Relaxed crystal structures

Na4Ga2S5 (P21/c), relaxed in HSE06:
{"group": "P2_1/c", "cell": {"a": 8.002, "b": 6.139, "c": 19.977, "beta": 91.55}, "sites": [["Na", "4e", 0.0768, 0.2436, 0.0437], ["Na", "4e", 0.1082, 0.4963, 0.2017], ["Na", "4e", 0.3463, 0.5254, 0.7822], ["Na", "4e", 0.4011, 0.5432, 0.6029], ["Ga", "4e", 0.1672, 0.068, 0.8662], ["Ga", "4e", 0.3462, 0.5864, 0.9632], ["S", "4e", 0.09, 0.0224, 0.172], ["S", "4e", 0.1363, 0.0704, 0.4018], ["S", "4e", 0.2573, 0.5648, 0.4703], ["S", "4e", 0.3673, 0.0149, 0.7931], ["S", "4e", 0.3891, 0.0249, 0.5732]]}

NaYS2 (R-3m), relaxed in HSE06:
{"group": "R-3m", "cell": {"a": 3.969, "c": 19.916}, "sites": [["Y", "3a", 0, 0, 0], ["Na", "3b", 0, 0, 0.5], ["S", "6c", 0, 0, 0.2577]]}

Na3SbS4 (P-421c), relaxed in HSE06:
{"group": "P-42_1c", "cell": {"a": 7.171, "c": 7.363}, "sites": [["Na", "4d", 0, 0.5, 0.4197], ["Na", "2b", 0, 0, 0.5], ["Sb", "2a", 0, 0, 0], ["S", "8e", 0.2922, 0.3309, 0.6799]]}

Na2WS4 (Fd-3m), relaxed in HSE06:
{"group": "Fd-3m", "origin": 2, "cell": {"a": 11.14}, "sites": [["W", "8a", 0.125, 0.125, 0.125], ["Na", "16d", 0.5, 0.5, 0.5], ["S", "32e", 0.2385, 0.2385, 0.2385]]}

NaInS2 (P-4m2), relaxed in HSE06:
{"group": "P-4m2", "cell": {"a": 4.009, "c": 6.644}, "sites": [["In", "1a", 0, 0, 0], ["Na", "1c", 0.5, 0.5, 0.5], ["S", "2g", 0, 0.5, 0.2198]]}

Na2S5 (Pnma), relaxed in HSE06:
{"group": "Pnma", "cell": {"a": 8.048, "b": 15.404, "c": 5.711}, "sites": [["Na", "8d", 0.0054, 0.0675, 0.2478], ["S", "8d", 0.2599, 0.0687, 0.8954], ["S", "8d", 0.2696, 0.1402, 0.592], ["S", "4c", 0.4132, 0.25, 0.6135]]}

CsNa3S10 (P21/c), relaxed in HSE06:
{"group": "P2_1/c", "cell": {"a": 16.072, "b": 6.104, "c": 7.941, "beta": 89.84}, "sites": [["Cs", "2a", 0, 0, 0], ["Na", "2b", 0.5, 0, 0], ["Na", "4e", 0.2752, 0.1866, 0.0389], ["S", "4e", 0.1491, 0.1734, 0.2953], ["S", "4e", 0.1716, 0.9033, 0.4433], ["S", "4e", 0.2753, 0.7478, 0.3489], ["S", "4e", 0.3785, 0.9024, 0.4455], ["S", "4e", 0.4069, 0.1631, 0.2906]]}

CsNa7S20 (P21/c), relaxed in HSE06:
{"group": "P2_1/c", "cell": {"a": 30.761, "b": 5.979, "c": 7.857, "beta": 89.95}, "sites": [["Cs", "2a", 0, 0, 0], ["Na", "4e", 0.1452, 0.1903, 0.0438], ["Na", "4e", 0.2636, -0.0001, 0.0007], ["Na", "4e", 0.3818, 0.8033, 0.9555], ["Na", "2b", 0.5, 0, 0], ["S", "4e", 0.0786, 0.1713, 0.2969], ["S", "4e", 0.0912, 0.8971, 0.447], ["S", "4e", 0.1455, 0.7404, 0.3509], ["S", "4e", 0.1994, 0.8978, 0.4493], ["S", "4e", 0.2145, 0.1632, 0.2926], ["S", "4e", 0.3128, 0.8361, 0.7087], ["S", "4e", 0.3276, 0.1023, 0.5524], ["S", "4e", 0.3818, 0.2586, 0.6494], ["S", "4e", 0.436, 0.1021, 0.5523], ["S", "4e", 0.4508, 0.8358, 0.7086]]}

Na2S5 (Pccn), no spin, relaxed in HSE06:
{"group": "Pccn", "cell": {"a": 15.469, "b": 5.569, "c": 8.375}, "sites": [["Na", "8e", 0.0711, 0.2453, 0.006], ["S", "8e", 0.0615, 0.9082, 0.2622], ["S", "8e", 0.1479, 0.6289, 0.2881], ["S", "4d", 0.25, 0.75, 0.4223]]}

CsNa7S20 (Pm), relaxed in HSE06:
{"group": "Pm", "cell": {"a": 8.176, "b": 14.869, "c": 5.859, "beta": 90.93}, "sites": [["Cs", "1a", 0.0689, 0, 0.2035], ["Na", "1a", 0.577, 0, 0.2768], ["Na", "2c", 0.0008, 0.2587, -0.0005], ["Na", "2c", 0.5036, 0.2556, 0.5073], ["Na", "1b", 0.9449, 0.5, 0.7891], ["Na", "1b", 0.4462, 0.5, 0.708], ["S", "1a", 0.3436, 0, 0.7416], ["S", "2c", 0.4509, 0.1153, 0.8818], ["S", "2c", 0.3161, 0.1722, 0.1339], ["S", "1a", 0.789, 0, 0.7526], ["S", "2c", 0.9012, 0.1152, 0.635], ["S", "2c", 0.7793, 0.1575, 0.3457], ["S", "1b", 0.6534, 0.5, 0.27], ["S", "2c", 0.561, 0.388, 0.1068], ["S", "2c", 0.7105, 0.3568, 0.838], ["S", "1b", 0.1493, 0.5, 0.2326], ["S", "2c", 0.057, 0.3881, 0.3935], ["S", "2c", 0.2089, 0.3546, 0.664]]}

CsNa7S20 (C2/c), relaxed in HSE06:
{"group": "C2/c", "cell": {"a": 62.007, "b": 5.976, "c": 7.848, "beta": 97.33}, "sites": [["Cs", "4e", 0, 0.7399, 0.25], ["Na", "8f", 0.0724, 0.9386, 0.3637], ["Na", "8f", 0.1317, 0.7501, 0.3805], ["Na", "8f", 0.1909, 0.5533, 0.3952], ["Na", "4c", 0.25, 0.25, 0], ["S", "8f", 0.0391, 0.9248, 0.5833], ["S", "8f", 0.0455, 0.6509, 0.7401], ["S", "8f", 0.0725, 0.4928, 0.6704], ["S", "8f", 0.0996, 0.6484, 0.796], ["S", "8f", 0.1071, 0.9144, 0.6473], ["S", "8f", 0.1563, 0.5861, 0.1133], ["S", "8f", 0.1638, 0.8524, 0.9644], ["S", "8f", 0.1909, 0.0088, 0.0891], ["S", "8f", 0.218, 0.8524, 0.0194], ["S", "8f", 0.2254, 0.586, 0.1833]]}
